Relaxed surfaces of LaZrTa3O11 (P6322)

Miller indices refer to the conventional cell with roughly a = 6.3 Å, c = 12.6 Å. A slab's termination, or an adsorbate's site, needn't be the most stable one. Unless it was free, the lattice is the bulk crystal's, which may come from another functional.

A (10-10) slab (4 La, 44 O, 12 Ta and 4 Zr atoms), relaxed in r2SCAN:
64
Lattice="6.3216 0 0 0 12.4707 0 0 0 27.0508" pbc="T T F"
O 0.663 4.417 7.86
O 4.828 6.183 8.069
O 0.453 8.155 8.208
Ta 0.443 6.185 8.327
O 2.83 0.103 8.527
O 2.295 6.332 9.117
O 6.27 0.462 9.697
La 0.022 3.105 9.769
Ta 4.016 6.223 9.791
Zr 0.054 9.157 9.868
Ta 1.878 0.012 9.973
O 6.228 5.873 10.1
O 4.56 8.078 10.145
O 1.583 10.49 10.053
O 4.143 4.345 10.301
O 2.005 1.993 10.433
O 5.169 10.619 10.838
O 4.829 1.917 11.33
O 1.024 8.099 11.268
Ta 5.306 0.016 11.394
O 1.378 4.333 11.507
O 3.195 12.169 11.483
La 3.153 9.375 11.62
Zr 3.142 3.13 11.675
O 3.097 6.516 11.72
Ta 1.045 6.19 11.869
O 0.77 12.395 12.098
O 5.566 6.278 12.489
O 2.626 1.902 13.293
O 4.731 12.427 13.347
Ta 2.317 0 13.437
O 3.692 4.337 13.362
Ta 4.004 6.236 13.613
O 1.59 6.192 13.704
O 2.629 10.572 13.688
O 3.696 8.137 13.758
O 0.755 0.042 14.562
O 5.551 6.16 14.953
Ta 5.277 12.426 15.182
O 3.224 0.28 15.331
La 3.169 3.14 15.431
Zr 3.18 9.365 15.376
O 4.943 10.569 15.543
O 3.127 5.933 15.568
Ta 1.016 6.251 15.657
O 1.493 8.152 15.721
O 5.298 1.864 15.783
O 1.153 4.384 16.213
O 4.317 8.228 16.618
O 2.179 10.581 16.749
O 1.761 1.842 16.906
O 4.738 4.254 16.998
O 0.094 12.108 16.95
Ta 4.444 6.247 17.078
Zr 6.267 2.922 17.183
La 6.299 9.341 17.282
Ta 2.305 12.458 17.259
O 0.052 6.698 17.354
O 4.027 0.097 17.934
O 3.491 6.338 18.524
Ta 5.878 12.421 18.724
O 5.869 1.92 18.842
O 1.494 12.419 18.982
O 5.659 10.652 19.191

A (11-20) slab (8 La, 88 O, 24 Ta and 8 Zr atoms), relaxed in r2SCAN with the first 58 atoms held:
128
Lattice="10.9493 0 0 0 12.4707 0 0 0 29.9259" pbc="T T F"
Ta 3.552 0 12.272
Ta 7.398 0 12.272
O 3.141 1.906 12.302
O 7.808 10.565 12.302
Ta 0 0 12.442
O 4.16 6.235 12.623
O 6.789 6.235 12.623
O 0.231 1.906 12.783
O 10.719 10.565 12.783
O 9.124 0.35 13.383
Zr 1.825 3.118 13.383
La 9.124 3.118 13.383
O 9.124 5.886 13.383
O 1.825 6.585 13.383
La 1.825 9.353 13.383
Zr 9.124 9.353 13.383
O 1.825 12.121 13.383
O 0.231 4.329 13.982
O 10.719 8.141 13.982
O 4.16 0 14.142
O 6.789 0 14.142
Ta 0 6.235 14.323
O 3.141 4.329 14.463
Ta 3.552 6.235 14.493
Ta 7.398 6.235 14.493
O 7.808 8.141 14.463
O 7.577 4.329 14.863
O 5.475 6.235 14.901
O 3.372 8.141 14.863
O 0 0 15.025
O 2.103 1.906 15.063
O 8.846 10.565 15.063
Ta 1.923 0 15.433
Ta 9.026 0 15.433
O 8.616 1.906 15.462
O 2.334 10.565 15.462
Ta 5.475 0 15.603
O 1.315 6.235 15.784
O 9.635 6.235 15.784
O 5.705 1.906 15.944
O 5.244 10.565 15.944
O 3.65 0.35 16.543
La 3.65 3.118 16.543
Zr 7.3 3.118 16.543
O 3.65 5.886 16.543
O 7.3 6.585 16.543
Zr 3.65 9.353 16.543
La 7.3 9.353 16.543
O 7.3 12.121 16.543
O 5.705 4.329 17.143
O 5.244 8.141 17.143
O 1.315 0 17.302
O 9.635 0 17.302
Ta 5.475 6.235 17.484
O 8.616 4.329 17.624
O 2.334 8.141 17.624
Ta 1.923 6.235 17.654
Ta 9.026 6.235 17.654
O 3.909 0.056 7.929
O 7.041 12.415 7.929
O 0 0 8.66
Ta 5.475 0 8.915
O 2.084 1.904 8.911
O 8.865 10.567 8.911
Ta 1.933 0.06 9.137
O 8.578 1.907 9.114
O 2.371 10.564 9.114
Ta 9.017 12.411 9.137
O 5.675 1.924 9.517
O 5.275 10.547 9.517
Zr 7.339 2.913 10.206
La 3.587 2.987 10.17
O 3.463 5.844 10.21
O 7.486 6.627 10.21
La 7.363 9.484 10.17
Zr 3.611 9.557 10.206
O 3.689 0.311 10.332
O 7.26 12.16 10.332
O 5.774 4.483 10.451
O 5.175 7.987 10.451
O 9.625 0.034 11.002
O 1.324 12.437 11.002
O 0 6.235 11.125
Ta 5.475 6.235 11.117
O 8.654 4.33 11.192
O 2.295 8.14 11.192
Ta 2.018 6.229 11.385
Ta 8.931 6.242 11.385
O 2.026 4.307 11.727
O 8.923 8.164 11.727
O 5.475 0 12.043
O 7.52 1.978 11.957
O 3.429 10.492 11.957
O 0 6.235 17.883
O 2.046 4.257 17.968
O 8.904 8.214 17.968
O 7.5 1.929 18.199
O 3.449 10.542 18.199
Ta 7.493 0.006 18.541
Ta 3.457 12.464 18.541
O 3.18 1.905 18.734
O 7.77 10.566 18.734
Ta 0 0 18.809
O 5.475 0 18.8
O 4.151 6.202 18.924
O 6.798 6.269 18.924
O 0.3 1.752 19.475
O 10.65 10.719 19.475
O 9.164 5.925 19.594
O 1.786 6.546 19.594
O 8.938 0.392 19.716
Zr 1.864 3.322 19.72
Zr 9.085 9.149 19.72
O 2.011 12.079 19.716
La 9.061 3.248 19.756
La 1.888 9.222 19.756
O 0.2 4.312 20.409
O 10.749 8.159 20.409
O 3.103 4.329 20.811
Ta 7.407 6.175 20.789
Ta 3.542 6.295 20.789
O 7.846 8.142 20.811
O 7.559 4.331 21.015
Ta 0 6.235 21.011
O 3.391 8.14 21.015
O 5.475 6.235 21.266
O 9.383 6.18 21.997
O 1.566 6.291 21.997

A (21-30) slab (10 La, 110 O, 30 Ta and 10 Zr atoms), relaxed in r2SCAN with the first 66 atoms held:
160
Lattice="12.4707 0 0 0 16.7254 0 0 0 27.6193" pbc="T T F"
Ta 6.235 6.748 11.629
Ta 0 12.366 11.852
O 10.565 8.953 11.958
O 10.565 12.657 12.143
O 0 2.629 12.237
O 1.906 12.204 12.23
O 0 6.881 12.319
O 1.906 9.255 12.307
O 4.329 3.69 12.361
Ta 0 8.847 12.356
O 0.35 14.336 12.43
La 3.118 14.336 12.43
O 5.886 14.336 12.43
Zr 9.353 14.336 12.43
Ta 6.235 3.293 12.467
O 0 0.047 12.734
O 8.141 3.539 12.797
O 1.906 4.823 12.753
O 6.235 8.316 12.816
Ta 0 5.07 13.083
Zr 3.118 10.752 13.12
O 6.585 10.752 13.12
La 9.353 10.752 13.12
O 12.121 10.752 13.12
O 6.235 1.482 13.231
O 10.565 4.672 13.189
O 8.141 15.833 13.243
Ta 6.235 16.241 13.194
O 6.235 5.734 13.313
O 8.141 12.884 13.32
O 4.329 12.431 13.407
O 4.329 16.135 13.592
Ta 6.235 12.722 13.698
Ta 0 1.614 13.921
O 10.565 14.926 14.028
O 10.565 1.905 14.212
O 1.906 1.452 14.299
O 0 8.602 14.307
O 4.329 9.664 14.43
O 0 12.854 14.388
Ta 0 14.82 14.425
O 1.906 15.229 14.377
O 0.35 3.584 14.499
La 3.118 3.584 14.499
O 5.886 3.584 14.499
Zr 9.353 3.584 14.499
Ta 6.235 9.266 14.536
O 0 6.02 14.804
O 1.906 10.797 14.822
O 8.141 9.513 14.866
O 6.235 14.289 14.885
Zr 3.118 0 15.189
O 6.585 0 15.189
La 9.353 0 15.189
O 12.121 0 15.189
Ta 0 11.043 15.152
O 8.141 5.081 15.312
Ta 6.235 5.489 15.263
O 6.235 7.455 15.3
O 10.565 10.646 15.259
O 8.141 2.132 15.389
O 6.235 11.707 15.382
O 4.329 1.679 15.477
O 4.329 5.383 15.661
Ta 6.235 1.97 15.768
Ta 0 7.588 15.99
O 10.72 13.741 7.696
O 1.749 14.256 7.955
O 0.067 7.648 8.144
O 0.064 11.561 8.117
Ta 12.443 13.457 8.319
O 1.942 9.587 8.736
O 6.583 14.304 8.675
O 12.43 4.585 8.762
O 4.474 0.077 8.853
O 7.702 0.342 8.864
O 10.59 9.39 8.977
Ta 0.098 9.729 8.991
La 9.448 15.259 8.964
O 11.978 15.459 9.048
Zr 3.106 15.275 9.053
Ta 0.003 6.343 9.445
Ta 6.115 0.679 9.682
O 10.558 6.638 9.95
O 10.51 3.054 10.032
O 1.92 6.208 10.042
O 12.466 1.067 10.195
O 1.928 3.329 10.203
O 0 13.242 10.167
O 4.255 14.151 10.205
Ta 12.358 3.098 10.265
La 3.014 8.382 10.325
Zr 9.565 8.41 10.322
O 5.852 8.451 10.289
Ta 6.288 13.791 10.343
O 0.359 8.316 10.447
O 6.259 11.892 10.526
O 1.93 15.658 10.573
O 6.152 2.248 10.684
O 12.467 10.725 10.701
O 8.172 14.166 10.738
Ta 12.4 16.052 10.837
La 9.304 4.769 11.023
O 8.052 7.016 10.961
Zr 2.955 4.733 11.055
O 6.681 4.81 11.095
O 12.128 4.851 11.145
O 4.415 6.38 11.098
O 8.167 9.864 11.066
O 10.49 15.545 11.133
O 6.193 16.289 11.15
Ta 6.233 10.017 11.253
O 4.31 10.198 11.524
O 10.545 4.138 16.096
Ta 12.468 4.319 16.366
O 10.65 7.956 16.521
O 0.446 9.526 16.525
O 5.893 9.485 16.474
O 12.429 14.772 16.469
O 4.255 15.516 16.486
O 1.932 4.472 16.553
La 3.069 9.567 16.596
Zr 9.19 9.603 16.565
O 1.816 7.32 16.658
Ta 6.165 15.009 16.782
O 1.936 0.17 16.882
O 6.231 3.611 16.918
O 12.387 12.088 16.936
O 8.165 15.404 17.047
O 0.024 2.444 17.094
O 6.594 6.02 17.172
Ta 0.052 0.545 17.277
Zr 3.33 5.926 17.298
O 12.087 5.885 17.33
La 9.249 5.954 17.294
O 10.49 0.185 17.414
O 8.164 11.007 17.417
Ta 6.122 11.238 17.354
O 6.231 13.269 17.425
O 6.236 1.094 17.453
O 8.155 8.128 17.577
O 4.275 11.282 17.587
O 4.322 7.698 17.67
Ta 12.35 13.657 17.937
Ta 6.239 7.993 18.174
Ta 6.333 4.607 18.628
O 4.354 4.946 18.642
O 5.743 15.602 18.572
Zr 9.341 15.787 18.566
La 3.212 15.802 18.656
O 1.467 13.994 18.755
O 10.709 14.259 18.766
O 0.348 0.032 18.945
O 8.177 4.749 18.883
O 6.195 9.751 18.857
Ta 6.207 0.879 19.301
O 6.299 2.775 19.502
O 6.303 6.688 19.476
O 7.985 0.08 19.664
O 4.484 0.595 19.923

A (11-21) slab (8 La, 88 O, 24 Ta and 8 Zr atoms), relaxed in r2SCAN with the first 51 atoms held:
128
Lattice="10.9493 0 0 5.4747 12.8651 0 0 0 27.5313" pbc="T T F"
O 5.244 8.835 11.738
Ta 9.026 10.808 11.711
Ta 12.872 10.808 11.711
O 8.616 2.378 11.835
O 13.052 12.747 11.821
Ta 5.475 10.766 11.876
Zr 3.65 7.513 12.021
La 7.3 7.513 12.021
O 2.103 2.28 12.222
Ta 5.475 4.26 12.167
O 8.616 12.649 12.208
Ta 1.923 4.218 12.332
Ta 9.026 4.218 12.332
O 5.244 6.192 12.305
O 10.949 4.118 12.727
O 7.3 10.196 12.701
O 5.705 12.53 12.675
O 13.283 6.073 12.771
O 14.599 10.874 12.873
O 8.846 5.975 13.159
O 9.635 10.349 13.523
O 12.264 10.349 13.523
Zr 1.825 0.692 13.553
La 9.124 0.692 13.553
O 4.16 3.901 13.584
O 6.789 3.901 13.584
O 14.321 8.275 13.948
O 9.124 3.375 14.233
O 7.808 8.177 14.335
O 11.18 1.72 14.432
O 1.825 4.054 14.405
O 5.475 10.132 14.38
O 10.719 8.058 14.802
Ta 7.398 10.032 14.775
Ta 14.501 10.032 14.775
O 3.141 1.601 14.899
Ta 10.949 9.99 14.94
O 7.577 11.97 14.884
Zr 9.124 6.737 15.085
La 12.774 6.737 15.085
Ta 10.949 3.484 15.231
O 7.577 1.503 15.286
O 14.09 11.872 15.272
Ta 3.552 3.442 15.396
Ta 7.398 3.442 15.396
O 10.719 5.415 15.369
O 11.18 11.754 15.738
O 5.475 3.342 15.791
O 7.808 5.297 15.835
O 12.774 9.42 15.765
O 9.124 10.098 15.937
O 14.092 10.087 7.733
O 10.595 4.18 7.978
O 8.309 6.039 8.029
O 7.945 9.782 7.999
O 10.899 10.291 7.959
O 5.499 11.667 8.056
O 2.432 0.272 8.345
O 12.835 5.918 8.316
O 3.26 3.309 8.68
Ta 7.298 11.462 8.658
Ta 14.658 11.556 8.69
O 8.466 0.419 8.9
O 5.283 5.211 8.871
Zr 8.653 8.073 8.853
La 12.87 8.404 8.857
O 10.578 7.325 8.957
O 7.512 3.303 9.142
Ta 7.147 5.168 9.203
Ta 10.964 5.345 9.182
O 5.712 0.557 9.274
Ta 3.302 5.041 9.297
Ta 10.977 11.518 9.256
O 12.788 11.002 9.692
O 7.142 7.17 9.8
O 9.138 11.589 9.827
La 3.548 1.584 10.138
O 3.453 6.926 10.074
Zr 7.384 1.616 10.24
O 12.368 4.657 10.442
O 15.148 11.067 10.435
O 6.774 11.177 10.458
O 9.653 4.935 10.589
O 8.842 9.058 10.721
O 3.69 4.273 11.135
O 5.697 2.574 11.18
O 7.211 4.906 11.236
O 13.237 8.965 11.218
O 10.947 10.851 11.222
O 3.393 5.218 16.213
O 6.643 9.522 16.458
O 9.581 3.17 16.607
O 12.223 3.176 16.617
O 4.049 9.442 16.581
La 9.094 12.631 16.633
Zr 12.749 12.836 16.704
O 8.945 7.482 17.079
O 3.62 2.557 17.392
O 7.273 3.126 17.439
O 5.652 0.847 17.468
O 13.222 7.324 17.503
O 1.587 0.595 17.72
Ta 13.086 9.271 17.74
O 11.186 9.348 17.882
O 13.16 11.252 17.885
Ta 5.527 9.17 17.963
Zr 3.58 5.79 18.121
Ta 5.494 2.718 18.181
O 5.051 7.265 18.153
La 7.351 6.073 18.258
Ta 9.152 9.122 18.277
O 8.543 0.929 18.383
Ta 9.135 2.789 18.405
O 5.272 4.694 18.359
Ta 1.863 2.59 18.528
O 8.607 11.061 18.623
O 7.179 8.552 18.744
O 5.647 10.943 18.651
O 10.93 2.651 18.972
O 2.421 4.365 19
O 14.465 9.36 19.104
O 8.61 4.311 19.284
Zr 7.129 12.425 19.398
La 14.698 11.792 19.709
O 9.568 8.424 19.804
O 2.45 1.45 19.888
O 5.719 2.327 19.854
O 5.571 12.639 20.558
